Relaxed structures from a DFT study of these cases:
- HfCl4 adsorbed on a full inhibitor layer of 1-hexyne (bound by BuCCH → C6H9* + ½ H2; 6.3 per nm²) on bare Ru(0001)
- the reaction HfCl4 → HfCl3* + Cl* at a full inhibitor layer of 1-hexyne (bound by BuCCH → C6H9* + ½ H2; 6.3 per nm²) on bare Ru(0001)
- HfCl4 adsorbed on a full inhibitor layer of 1-hexyne (bound by BuCCH → C6H9* + ½ H2; 6.3 per nm²), less one molecule per cell, on bare Ru(0001)
- the reaction HfCl4 → HfCl3* + Cl* at a full inhibitor layer of 1-hexyne (bound by BuCCH → C6H9* + ½ H2; 6.3 per nm²), less one molecule per cell, on bare Ru(0001)

They can include metastable forms and reference structures, such as a clean host or a free molecule. Learned potentials proposed many of the starting structures, and made any amorphous part.

A slab (C60Cl4H90HfRu100), relaxed in r2SCAN+rVV10 with the first 50 atoms held:
255
Lattice="13.485 0 0 -6.7425 11.6784 0 0 0 32.5" pbc="T T F"
Ru 0 1.557 6
Ru 2.697 1.557 6
Ru 5.394 1.557 6
Ru 8.091 1.557 6
Ru 10.788 1.557 6
Ru -1.349 3.893 6
Ru 1.348 3.893 6
Ru 4.045 3.893 6
Ru 6.742 3.893 6
Ru 9.439 3.893 6
Ru -2.697 6.229 6
Ru 0 6.229 6
Ru 2.697 6.229 6
Ru 5.394 6.229 6
Ru 8.091 6.229 6
Ru -4.046 8.564 6
Ru -1.349 8.564 6
Ru 1.348 8.564 6
Ru 4.045 8.564 6
Ru 6.742 8.564 6
Ru -5.394 10.9 6
Ru -2.697 10.9 6
Ru 0 10.9 6
Ru 2.697 10.9 6
Ru 5.394 10.9 6
Ru 1.348 0.779 8.126
Ru 4.045 0.779 8.126
Ru 6.742 0.779 8.126
Ru 9.439 0.779 8.126
Ru 12.136 0.779 8.126
Ru 0 3.114 8.126
Ru 2.697 3.114 8.126
Ru 5.394 3.114 8.126
Ru 8.091 3.114 8.126
Ru 10.788 3.114 8.126
Ru -1.349 5.45 8.126
Ru 1.348 5.45 8.126
Ru 4.045 5.45 8.126
Ru 6.742 5.45 8.126
Ru 9.439 5.45 8.126
Ru -2.697 7.786 8.126
Ru 0 7.786 8.126
Ru 2.697 7.786 8.126
Ru 5.394 7.786 8.126
Ru 8.091 7.786 8.126
Ru -4.046 10.121 8.126
Ru -1.349 10.121 8.126
Ru 1.348 10.121 8.126
Ru 4.045 10.121 8.126
Ru 6.742 10.121 8.126
Ru 5.405 1.548 10.222
Ru 8.085 1.545 10.222
Ru 2.701 1.561 10.221
Ru 10.788 1.555 10.217
Ru -1.337 3.884 10.219
Ru 1.343 3.881 10.225
Ru 4.045 3.894 10.22
Ru 9.445 3.897 10.212
Ru -2.695 6.231 10.213
Ru 2.703 6.231 10.221
Ru 5.403 6.218 10.223
Ru 8.084 6.218 10.22
Ru -4.039 8.567 10.211
Ru -1.335 8.557 10.219
Ru 1.344 8.554 10.228
Ru 4.046 8.566 10.222
Ru -5.402 10.89 10.22
Ru -2.694 10.904 10.215
Ru 2.703 10.901 10.222
Ru 5.403 10.89 10.228
Ru -0.001 1.585 10.272
Ru 6.742 3.923 10.267
Ru 0.006 6.258 10.269
Ru 6.743 8.593 10.267
Ru 0.007 10.93 10.272
Ru 4.072 0.717 12.321
Ru 9.415 0.722 12.318
Ru 1.384 0.77 12.329
Ru 12.1 0.763 12.344
Ru 2.678 3.05 12.328
Ru 5.362 3.101 12.334
Ru 8.129 3.117 12.32
Ru 10.814 3.055 12.304
Ru -1.38 5.447 12.327
Ru 1.387 5.437 12.333
Ru 4.072 5.385 12.324
Ru 9.421 5.393 12.31
Ru -2.667 7.73 12.306
Ru 2.678 7.722 12.331
Ru 5.364 7.772 12.334
Ru 8.132 7.783 12.322
Ru -4.063 10.063 12.305
Ru -1.376 10.117 12.329
Ru 1.391 10.111 12.341
Ru 4.071 10.056 12.33
Ru 6.746 0.668 12.606
Ru -0.007 3.002 12.593
Ru 6.75 5.34 12.593
Ru 0.005 7.676 12.598
Ru 6.753 10.011 12.594
C 5.23 1.791 13.739
C 8.258 1.828 13.725
C -1.517 4.139 13.721
C 1.506 4.125 13.736
C 5.236 6.457 13.735
C 8.259 6.482 13.722
C -1.508 8.81 13.725
C -5.223 11.143 13.728
C 5.24 11.119 13.749
C 1.519 8.806 13.752
C -1.582 2.865 14.142
C 8.322 5.212 14.149
C -1.573 7.538 14.146
C -5.145 9.87 14.145
C 5.177 0.52 14.165
C 8.298 0.562 14.164
C 1.536 2.85 14.155
C 5.197 5.184 14.157
C 1.552 7.53 14.166
C 5.206 9.842 14.164
H 2.363 1.324 15.34
H 4.368 3.649 15.332
H 2.374 5.976 15.32
H 4.44 8.248 15.304
H 10.601 1.864 15.434
C 1.613 2.111 15.444
C 11.645 2.198 15.446
H 9.602 4.179 15.436
C 5.116 4.438 15.442
H -2.85 6.5 15.434
C 1.639 6.775 15.446
C -1.811 6.851 15.443
H -3.871 8.771 15.388
C 5.146 9.071 15.438
C -4.891 9.171 15.433
H -2.476 10.722 15.363
H 2.883 11.292 15.441
H 12.229 1.276 15.521
H 7.962 3.628 15.518
C 8.565 4.538 15.451
H -1.213 5.936 15.493
H 7.961 8.283 15.505
H 1.275 10.645 15.546
C -1.681 11.467 15.457
C 1.828 11.586 15.47
H 0.674 1.568 15.588
H 6.058 3.898 15.583
H 0.692 6.249 15.597
H 6.112 8.578 15.58
H -0.769 10.879 15.604
H -2.164 4.024 16.543
H 5.458 1.554 16.649
H 8.837 1.746 16.564
H 1.325 3.9 16.632
H 8.936 6.34 16.579
H -2.165 8.635 16.605
H -4.378 10.909 16.603
C 4.811 0.672 16.681
C 8.319 0.791 16.694
H 3.791 1.06 16.655
C 1.907 2.973 16.672
C -1.598 3.095 16.657
H 2.954 3.281 16.663
H -0.549 3.393 16.694
C 4.819 5.285 16.679
C 8.341 5.426 16.673
H 3.771 5.588 16.672
H 7.3 5.757 16.702
H 5.399 6.214 16.653
C 1.968 7.607 16.686
C -1.566 7.722 16.673
H 3.021 7.891 16.668
H -0.526 8.058 16.686
H 1.404 8.547 16.676
C 4.788 9.873 16.688
C -5.055 10.051 16.669
H 3.716 10.07 16.687
H 7.418 10.471 16.691
H 5.285 10.851 16.672
H 7.259 1.037 16.76
H 10.404 2.193 17.895
C 11.474 2.398 17.945
H 4.579 3.56 17.935
H 6.183 4.227 17.946
H 9.767 4.43 17.904
H 2.197 5.875 17.936
H -2.953 6.674 17.916
H -3.747 8.904 17.915
C -4.776 9.266 17.944
H 3.132 11.664 17.916
C 8.793 0.116 17.975
H 2.154 1.271 17.963
H 11.962 1.417 18.006
H 0.548 1.929 17.965
C 1.603 2.217 17.961
H 8.172 3.738 17.989
C 5.127 4.507 17.954
C 8.709 4.693 17.956
H -1.341 6.02 17.959
H 0.602 6.563 17.961
C 1.661 6.829 17.96
C -1.9 6.963 17.951
H 4.666 8.145 17.957
H 8.089 8.362 17.956
H 6.226 8.915 17.951
C 5.156 9.125 17.962
H -2.357 10.693 17.98
H 1.632 10.78 18.023
H -0.682 11.179 17.975
C -1.705 11.574 17.973
C 4.799 0.719 19.231
H 5.383 1.643 19.214
C 1.931 3.008 19.219
C -1.708 3.194 19.204
H 1.426 3.978 19.22
H -2.158 4.188 19.187
C 4.804 5.262 19.236
C 8.441 5.474 19.235
H 5.283 6.244 19.246
C 2.006 7.578 19.239
C -1.624 7.733 19.235
C 4.793 9.874 19.237
C -5.002 10.07 19.216
H 5.219 10.882 19.235
C 8.453 0.865 19.256
H 3.752 1.005 19.33
H 8.866 1.877 19.254
H 3.001 3.201 19.3
H 3.732 5.423 19.346
H 7.387 5.74 19.322
H 9.014 6.403 19.267
H 3.082 7.716 19.343
H -0.586 8.064 19.282
H -2.252 8.623 19.314
H 1.547 8.571 19.25
H 3.713 9.977 19.348
H -6.018 10.469 19.255
H -4.317 10.918 19.272
H 7.376 0.954 19.394
H -0.636 3.319 19.352
H 5.076 0.164 20.131
H 8.859 0.351 20.131
H 1.625 2.47 20.12
H 11.359 2.67 20.072
H 5.147 4.715 20.117
H 8.71 4.889 20.118
H 1.654 7.04 20.123
H -1.816 7.115 20.116
H 5.172 9.36 20.124
H -4.849 9.461 20.11
Cl -0.372 0.817 21.634
Cl -0.294 4.647 22.046
Cl 9.908 2.729 22.512
Hf -1.277 2.661 22.693
Cl -0.812 2.408 24.927

A slab (C60Cl4H90HfRu100), relaxed in r2SCAN+rVV10 with the first 50 atoms held:
255
Lattice="13.485 0 0 -6.7425 11.6784 0 0 0 32.5" pbc="T T F"
Ru 0 1.557 6
Ru 2.697 1.557 6
Ru 5.394 1.557 6
Ru 8.091 1.557 6
Ru 10.788 1.557 6
Ru -1.349 3.893 6
Ru 1.348 3.893 6
Ru 4.045 3.893 6
Ru 6.742 3.893 6
Ru 9.439 3.893 6
Ru -2.697 6.229 6
Ru 0 6.229 6
Ru 2.697 6.229 6
Ru 5.394 6.229 6
Ru 8.091 6.229 6
Ru -4.046 8.564 6
Ru -1.349 8.564 6
Ru 1.348 8.564 6
Ru 4.045 8.564 6
Ru 6.742 8.564 6
Ru -5.394 10.9 6
Ru -2.697 10.9 6
Ru 0 10.9 6
Ru 2.697 10.9 6
Ru 5.394 10.9 6
Ru 1.348 0.779 8.126
Ru 4.045 0.779 8.126
Ru 6.742 0.779 8.126
Ru 9.439 0.779 8.126
Ru 12.136 0.779 8.126
Ru 0 3.114 8.126
Ru 2.697 3.114 8.126
Ru 5.394 3.114 8.126
Ru 8.091 3.114 8.126
Ru 10.788 3.114 8.126
Ru -1.349 5.45 8.126
Ru 1.348 5.45 8.126
Ru 4.045 5.45 8.126
Ru 6.742 5.45 8.126
Ru 9.439 5.45 8.126
Ru -2.697 7.786 8.126
Ru 0 7.786 8.126
Ru 2.697 7.786 8.126
Ru 5.394 7.786 8.126
Ru 8.091 7.786 8.126
Ru -4.046 10.121 8.126
Ru -1.349 10.121 8.126
Ru 1.348 10.121 8.126
Ru 4.045 10.121 8.126
Ru 6.742 10.121 8.126
Ru 5.404 1.546 10.223
Ru 8.085 1.546 10.221
Ru 2.704 1.558 10.22
Ru 10.787 1.558 10.21
Ru -1.337 3.884 10.217
Ru 1.344 3.881 10.223
Ru 4.046 3.893 10.219
Ru 9.443 3.896 10.211
Ru -2.697 6.23 10.211
Ru 2.703 6.23 10.222
Ru 5.403 6.219 10.225
Ru 8.083 6.219 10.22
Ru -4.043 8.568 10.214
Ru -1.337 8.556 10.217
Ru 1.344 8.552 10.229
Ru 4.045 8.563 10.22
Ru -5.4 10.889 10.223
Ru -2.696 10.901 10.219
Ru 2.702 10.898 10.218
Ru 5.405 10.889 10.22
Ru 0.008 1.586 10.266
Ru 6.743 3.921 10.269
Ru 0.006 6.257 10.268
Ru 6.742 8.593 10.272
Ru 0.008 10.927 10.272
Ru 4.074 0.713 12.324
Ru 9.422 0.718 12.31
Ru 1.389 0.766 12.334
Ru 12.105 0.778 12.32
Ru 2.68 3.048 12.325
Ru 5.363 3.099 12.334
Ru 8.131 3.11 12.326
Ru 10.813 3.057 12.3
Ru -1.382 5.447 12.323
Ru 1.387 5.435 12.334
Ru 4.072 5.385 12.325
Ru 9.417 5.392 12.309
Ru -2.672 7.727 12.301
Ru 2.678 7.719 12.333
Ru 5.358 7.773 12.342
Ru 8.128 7.78 12.328
Ru -4.064 10.058 12.323
Ru -1.376 10.111 12.329
Ru 1.393 10.105 12.346
Ru 4.078 10.062 12.313
Ru 6.756 0.663 12.596
Ru -0.001 3.002 12.586
Ru 6.745 5.337 12.597
Ru -0.002 7.672 12.595
Ru 6.744 10.007 12.605
C 5.24 1.786 13.735
C 8.264 1.805 13.723
C -1.514 4.14 13.716
C 1.509 4.116 13.733
C 5.228 6.463 13.748
C 8.256 6.476 13.724
C -1.516 8.803 13.726
C -5.226 11.133 13.737
C 5.23 11.163 13.722
C 1.509 8.785 13.752
C -1.573 2.866 14.134
C 8.311 5.203 14.147
C -1.593 7.53 14.144
C 5.211 0.512 14.157
C 8.328 0.535 14.155
C 1.542 2.841 14.152
C 5.196 5.187 14.163
C 1.533 7.507 14.166
C -5.181 9.862 14.164
C 5.187 9.898 14.163
H 2.373 1.306 15.326
H 4.373 3.633 15.316
H 2.304 5.915 15.305
H -2.354 10.661 15.34
H 10.62 1.85 15.42
C 1.625 2.094 15.437
C 11.661 2.193 15.434
H 9.597 4.181 15.436
C 5.107 4.433 15.442
C 8.554 4.52 15.446
H -2.875 6.441 15.384
C 1.595 6.735 15.439
C -1.852 6.832 15.43
H -4.268 8.388 15.363
H 3.849 8.967 15.439
H 2.898 11.229 15.446
C -1.606 11.451 15.445
H 12.253 1.277 15.504
H 7.968 3.598 15.496
H -1.226 5.939 15.499
H 5.448 8.297 15.541
C -5.063 9.134 15.458
C 4.907 9.245 15.468
H 1.277 10.623 15.536
C 1.85 11.552 15.462
H 0.684 1.553 15.58
H 6.055 3.906 15.595
H 0.631 6.237 15.579
H 7.51 8.545 15.608
H -0.665 10.911 15.588
H -2.167 4.007 16.548
H 5.419 1.56 16.636
H 8.907 1.697 16.567
H 8.883 6.313 16.6
H -2.358 8.564 16.614
H -3.79 10.409 16.647
H 4.661 11.081 16.571
C 4.84 0.631 16.675
C 8.347 0.764 16.68
H 3.791 0.935 16.666
H 7.297 1.057 16.718
C 1.925 2.94 16.674
C -1.588 3.084 16.65
H 2.973 3.243 16.664
H -0.542 3.394 16.685
H 1.345 3.869 16.651
C 4.778 5.264 16.682
C 8.302 5.388 16.676
H 3.722 5.542 16.666
H 7.257 5.704 16.699
H 5.337 6.207 16.67
C 1.949 7.534 16.693
C -1.683 7.703 16.672
H 3.02 7.737 16.692
H -0.67 8.118 16.7
H 1.448 8.51 16.68
C -4.809 10.017 16.68
C 5.173 10.121 16.693
H -5.459 10.898 16.652
H 6.235 10.359 16.754
H 2.177 1.218 17.933
H 0.569 1.875 17.948
H 10.437 2.135 17.88
C 11.502 2.364 17.93
H 4.556 3.533 17.935
H 9.727 4.378 17.902
H -1.347 6 17.938
H -2.998 6.538 17.889
C -1.97 6.902 17.936
H 3.619 9.328 17.926
H 3.087 11.531 17.913
C 8.76 0.062 17.968
H 12.012 1.395 17.975
C 1.624 2.163 17.951
H 8.133 3.683 17.972
H 6.15 4.224 17.956
C 5.09 4.489 17.957
C 8.668 4.641 17.952
H 2.082 5.802 17.954
H 0.516 6.561 17.954
C 1.586 6.779 17.965
H -4.366 8.363 17.974
H 5.113 8.43 18.02
H 7.441 8.838 17.979
C -5.024 9.239 17.973
C 4.702 9.448 17.976
H -2.141 10.604 17.963
H 1.53 10.759 18.014
H -0.537 11.269 17.959
C -1.593 11.552 17.962
C 4.827 0.658 19.225
C 8.463 0.839 19.244
H 5.322 1.633 19.219
C 1.951 2.924 19.227
C -1.691 3.15 19.197
H 1.459 3.9 19.243
H -2.178 4.128 19.2
C 4.746 5.239 19.235
C 8.393 5.407 19.238
H 5.209 6.231 19.245
C 1.945 7.522 19.245
C -1.762 7.68 19.226
C -4.783 10.062 19.232
H -5.371 10.984 19.22
H 4.661 11.212 19.249
H 3.757 0.84 19.32
H 8.97 1.806 19.257
H 3.023 3.1 19.323
H -0.621 3.313 19.326
H 3.671 5.382 19.337
H 7.335 5.655 19.333
H 8.949 6.347 19.273
H 3.024 7.643 19.347
H -0.742 8.064 19.296
H -2.439 8.534 19.284
H 1.501 8.522 19.256
C 5.06 10.195 19.253
H -3.737 10.351 19.326
H 7.396 1.034 19.352
H 6.139 10.271 19.383
H 5.153 0.125 20.122
H 8.791 0.285 20.127
H 1.628 2.373 20.113
H 11.416 2.595 20.064
H 5.093 4.702 20.12
H 8.678 4.822 20.116
H 1.584 6.989 20.128
H -1.942 7.053 20.103
H -5.054 9.504 20.131
H 4.654 9.69 20.133
Cl -0.37 0.934 21.849
Cl -0.2 4.78 21.906
Cl 9.963 2.989 22.522
Hf -1.227 2.887 22.736
Cl -0.776 2.839 24.988

A slab (C60H90Ru100), relaxed in r2SCAN+rVV10 with the first 50 atoms held:
250
Lattice="13.485 0 0 -6.7425 11.6784 0 0 0 27.5" pbc="T T F"
Ru 0 1.557 6
Ru 2.697 1.557 6
Ru 5.394 1.557 6
Ru 8.091 1.557 6
Ru 10.788 1.557 6
Ru -1.349 3.893 6
Ru 1.348 3.893 6
Ru 4.045 3.893 6
Ru 6.742 3.893 6
Ru 9.439 3.893 6
Ru -2.697 6.229 6
Ru 0 6.229 6
Ru 2.697 6.229 6
Ru 5.394 6.229 6
Ru 8.091 6.229 6
Ru -4.046 8.564 6
Ru -1.349 8.564 6
Ru 1.348 8.564 6
Ru 4.045 8.564 6
Ru 6.742 8.564 6
Ru -5.394 10.9 6
Ru -2.697 10.9 6
Ru 0 10.9 6
Ru 2.697 10.9 6
Ru 5.394 10.9 6
Ru 1.348 0.779 8.126
Ru 4.045 0.779 8.126
Ru 6.742 0.779 8.126
Ru 9.439 0.779 8.126
Ru 12.136 0.779 8.126
Ru 0 3.114 8.126
Ru 2.697 3.114 8.126
Ru 5.394 3.114 8.126
Ru 8.091 3.114 8.126
Ru 10.788 3.114 8.126
Ru -1.349 5.45 8.126
Ru 1.348 5.45 8.126
Ru 4.045 5.45 8.126
Ru 6.742 5.45 8.126
Ru 9.439 5.45 8.126
Ru -2.697 7.786 8.126
Ru 0 7.786 8.126
Ru 2.697 7.786 8.126
Ru 5.394 7.786 8.126
Ru 8.091 7.786 8.126
Ru -4.046 10.121 8.126
Ru -1.349 10.121 8.126
Ru 1.348 10.121 8.126
Ru 4.045 10.121 8.126
Ru 6.742 10.121 8.126
Ru 5.404 1.547 10.221
Ru 8.085 1.545 10.222
Ru 2.702 1.559 10.22
Ru 10.789 1.554 10.217
Ru -1.338 3.884 10.219
Ru 1.343 3.88 10.225
Ru 4.045 3.892 10.22
Ru 9.446 3.895 10.211
Ru -2.695 6.23 10.211
Ru 2.703 6.23 10.22
Ru 5.403 6.218 10.222
Ru 8.084 6.217 10.219
Ru -4.04 8.566 10.211
Ru -1.336 8.556 10.218
Ru 1.344 8.553 10.227
Ru 4.045 8.565 10.221
Ru -5.401 10.89 10.219
Ru -2.694 10.903 10.213
Ru 2.703 10.9 10.221
Ru 5.403 10.889 10.227
Ru -0.002 1.584 10.272
Ru 6.741 3.922 10.266
Ru 0.006 6.257 10.269
Ru 6.743 8.592 10.267
Ru 0.007 10.928 10.272
Ru 4.071 0.715 12.319
Ru 9.415 0.72 12.316
Ru 1.384 0.768 12.329
Ru 12.099 0.761 12.345
Ru 2.676 3.048 12.328
Ru 5.362 3.1 12.335
Ru 8.129 3.114 12.319
Ru 10.813 3.054 12.305
Ru -1.38 5.445 12.327
Ru 1.387 5.435 12.333
Ru 4.071 5.383 12.322
Ru 9.421 5.392 12.307
Ru -2.668 7.727 12.304
Ru 2.678 7.72 12.329
Ru 5.363 7.769 12.335
Ru 8.132 7.782 12.322
Ru -4.063 10.062 12.303
Ru -1.378 10.114 12.328
Ru 1.391 10.109 12.341
Ru 4.072 10.054 12.329
Ru 6.747 0.664 12.604
Ru -0.008 2.999 12.595
Ru 6.75 5.337 12.591
Ru 0.004 7.673 12.596
Ru 6.75 10.007 12.594
C 5.23 1.787 13.738
C 8.258 1.824 13.722
C -1.518 4.138 13.722
C 1.506 4.123 13.736
C 5.237 6.451 13.734
C 8.26 6.479 13.719
C -1.509 8.807 13.723
C 1.518 8.801 13.749
C -5.223 11.138 13.726
C 5.238 11.118 13.75
C 8.319 5.209 14.146
C -1.57 7.534 14.145
C -5.149 9.864 14.141
C 5.181 0.515 14.162
C 8.298 0.557 14.161
C 1.531 2.848 14.156
C -1.587 2.869 14.152
C 5.2 5.177 14.156
C 1.547 7.524 14.163
C 5.21 9.841 14.164
H 2.35 1.314 15.336
H 4.373 3.638 15.326
H 2.369 5.97 15.316
H 4.44 8.25 15.304
H 10.585 1.882 15.442
C 1.605 2.106 15.443
H 9.608 4.191 15.434
C 5.117 4.43 15.44
C 8.568 4.537 15.449
H -2.854 6.508 15.433
C -1.812 6.849 15.443
C 1.636 6.77 15.442
H -3.869 8.769 15.379
C 5.148 9.071 15.438
C -4.891 9.163 15.426
H -2.47 10.712 15.354
H 2.892 11.305 15.439
H 12.206 1.278 15.533
C 11.632 2.206 15.459
H 7.974 3.622 15.517
H -1.224 5.929 15.492
H 7.967 8.27 15.493
H 1.293 10.635 15.539
C -1.679 11.461 15.453
C 1.834 11.583 15.466
H 0.663 1.569 15.586
H 6.06 3.894 15.584
H 0.688 6.244 15.595
H 6.112 8.575 15.581
H -0.765 10.876 15.603
H 3.781 1.044 16.646
H 8.826 1.74 16.571
H 1.33 3.892 16.64
H -2.176 4.025 16.571
H 8.926 6.342 16.574
H -2.151 8.637 16.6
H -4.38 10.889 16.615
C 4.802 0.659 16.678
C 8.309 0.782 16.69
H 7.247 1.025 16.745
H 5.447 1.544 16.656
C 1.905 2.96 16.675
C -1.608 3.095 16.677
H 2.955 3.26 16.667
H -0.559 3.396 16.709
C 4.811 5.272 16.678
C 8.334 5.426 16.668
H 3.761 5.57 16.667
H 7.291 5.753 16.691
H 5.387 6.204 16.656
C 1.967 7.601 16.682
C -1.561 7.718 16.673
H 3.022 7.88 16.663
H -0.519 8.043 16.689
H 1.408 8.543 16.671
C 4.79 9.873 16.689
C -5.058 10.03 16.67
H 3.719 10.073 16.686
H 7.416 10.45 16.697
H 5.29 10.849 16.674
H 10.41 2.172 17.92
H 4.575 3.543 17.93
H 6.175 4.22 17.949
H 9.758 4.443 17.916
H 2.19 5.87 17.934
H -2.966 6.689 17.911
H 8.08 8.326 17.932
H -3.753 8.855 17.889
C -4.779 9.226 17.932
H 3.11 11.656 17.928
C 8.77 0.105 17.974
H 2.132 1.246 17.953
H 11.974 1.409 18.006
H 0.535 1.926 17.957
C 1.593 2.199 17.959
C 11.479 2.388 17.965
H 8.166 3.743 17.991
C 5.117 4.494 17.953
C 8.698 4.701 17.956
H -1.363 6.016 17.968
H 0.597 6.563 17.957
C 1.657 6.826 17.956
C -1.91 6.966 17.951
H 4.66 8.144 17.954
H 6.223 8.906 17.954
C 5.153 9.121 17.963
H -2.368 10.669 17.96
H 1.609 10.769 18.016
H -0.697 11.163 17.973
C -1.721 11.553 17.966
C 4.768 0.685 19.23
C 8.412 0.855 19.249
H 5.341 1.616 19.224
C 1.926 2.974 19.226
C -1.701 3.167 19.237
H 1.445 3.956 19.223
C 4.784 5.244 19.234
C 8.415 5.491 19.226
H 5.254 6.231 19.248
C 2.005 7.575 19.234
C -1.634 7.741 19.232
H 1.548 8.569 19.244
C 4.792 9.867 19.24
C -4.987 10.005 19.221
H 5.232 10.869 19.248
H 3.718 0.959 19.325
H 8.836 1.862 19.254
H 2.999 3.139 19.322
H -0.638 3.39 19.322
H -2.236 4.119 19.263
H 3.71 5.394 19.342
H 7.362 5.762 19.296
H 8.992 6.418 19.26
H 3.081 7.711 19.337
H -0.585 8.03 19.301
H -2.225 8.659 19.282
H 3.713 9.986 19.342
H -6.002 10.405 19.281
H -4.299 10.85 19.285
H 7.333 0.955 19.363
H 5.046 0.126 20.126
H 8.794 0.335 20.131
H 1.591 2.442 20.119
H 11.49 2.601 20.125
H 5.131 4.699 20.116
H 8.67 4.912 20.117
H 1.653 7.04 20.119
H -1.876 7.145 20.115
H 5.154 9.339 20.125
H -4.823 9.376 20.099
